Relaxed crystal structures

LaAuGa3 (I4mm), relaxed in r2SCAN:
{"group": "I4mm", "cell": {"a": 4.372, "c": 10.742}, "sites": [["La", "2a", 0, 0, 0], ["Au", "2a", 0, 0, 0.3624], ["Ga", "2a", 0, 0, 0.5964], ["Ga", "4b", 0, 0.5, 0.2368]]}

LaAu2GeSi (I4mm), relaxed in r2SCAN:
{"group": "I4mm", "cell": {"a": 4.418, "c": 10.38}, "sites": [["La", "2a", 0, 0, 0], ["Si", "2a", 0, 0, 0.3755], ["Ge", "2a", 0, 0, 0.6082], ["Au", "4b", 0, 0.5, 0.2562]]}

LaAu3Si (I4mm), relaxed in r2SCAN:
{"group": "I4mm", "cell": {"a": 4.541, "c": 10.177}, "sites": [["La", "2a", 0, 0, 0], ["Si", "2a", 0, 0, 0.3595], ["Au", "2a", 0, 0, 0.5929], ["Au", "4b", 0, 0.5, 0.2614]]}

LaAu2GaSi (I4mm), relaxed in r2SCAN:
{"group": "I4mm", "cell": {"a": 4.437, "c": 10.264}, "sites": [["La", "2a", 0, 0, 0], ["Si", "2a", 0, 0, 0.3767], ["Ga", "2a", 0, 0, 0.6146], ["Au", "4b", 0, 0.5, 0.2534]]}

LaCuAu2Si (I4mm), relaxed in r2SCAN:
{"group": "I4mm", "cell": {"a": 4.476, "c": 9.773}, "sites": [["La", "2a", 0, 0, 0], ["Si", "2a", 0, 0, 0.3747], ["Cu", "2a", 0, 0, 0.6077], ["Au", "4b", 0, 0.5, 0.2535]]}

LaAu2ZnSi (I4mm), relaxed in r2SCAN:
{"group": "I4mm", "cell": {"a": 4.452, "c": 10.118}, "sites": [["La", "2a", 0, 0, 0], ["Si", "2a", 0, 0, 0.3758], ["Zn", "2a", 0, 0, 0.6138], ["Au", "4b", 0, 0.5, 0.255]]}

LaAu2ZnGe (I4mm), relaxed in r2SCAN:
{"group": "I4mm", "cell": {"a": 4.49, "c": 10.247}, "sites": [["La", "2a", 0, 0, 0], ["Ge", "2a", 0, 0, 0.3849], ["Zn", "2a", 0, 0, 0.6224], ["Au", "4b", 0, 0.5, 0.2505]]}

LaAu2InSi (I4mm), relaxed in r2SCAN:
{"group": "I4mm", "cell": {"a": 4.536, "c": 10.65}, "sites": [["La", "2a", 0, 0, 0], ["Si", "2a", 0, 0, 0.3728], ["In", "2a", 0, 0, 0.6188], ["Au", "4b", 0, 0.5, 0.2685]]}

LaCu2AuSi (I4mm), relaxed in r2SCAN:
{"group": "I4mm", "cell": {"a": 4.29, "c": 9.995}, "sites": [["La", "2a", 0, 0, 0], ["Si", "2a", 0, 0, 0.3678], ["Au", "2a", 0, 0, 0.6172], ["Cu", "4b", 0, 0.5, 0.2678]]}

LaNi2GaGe (I4mm), relaxed in r2SCAN:
{"group": "I4mm", "cell": {"a": 4.186, "c": 9.992}, "sites": [["La", "2a", 0, 0, 0], ["Ge", "2a", 0, 0, 0.3634], ["Ga", "2a", 0, 0, 0.6384], ["Ni", "4b", 0, 0.5, 0.2537]]}

LaNi2GaSi (I4mm), relaxed in r2SCAN:
{"group": "I4mm", "cell": {"a": 4.148, "c": 9.887}, "sites": [["La", "2a", 0, 0, 0], ["Si", "2a", 0, 0, 0.3593], ["Ga", "2a", 0, 0, 0.6369], ["Ni", "4b", 0, 0.5, 0.2589]]}

LaNi2ZnSi (I4mm), relaxed in r2SCAN:
{"group": "I4mm", "cell": {"a": 4.162, "c": 9.734}, "sites": [["La", "2a", 0, 0, 0], ["Si", "2a", 0, 0, 0.3583], ["Zn", "2a", 0, 0, 0.6368], ["Ni", "4b", 0, 0.5, 0.2627]]}

LaAu2GaGe (I4mm), relaxed in r2SCAN:
{"group": "I4mm", "cell": {"a": 4.479, "c": 10.396}, "sites": [["La", "2a", 0, 0, 0], ["Ge", "2a", 0, 0, 0.3833], ["Ga", "2a", 0, 0, 0.6213], ["Au", "4b", 0, 0.5, 0.2479]]}
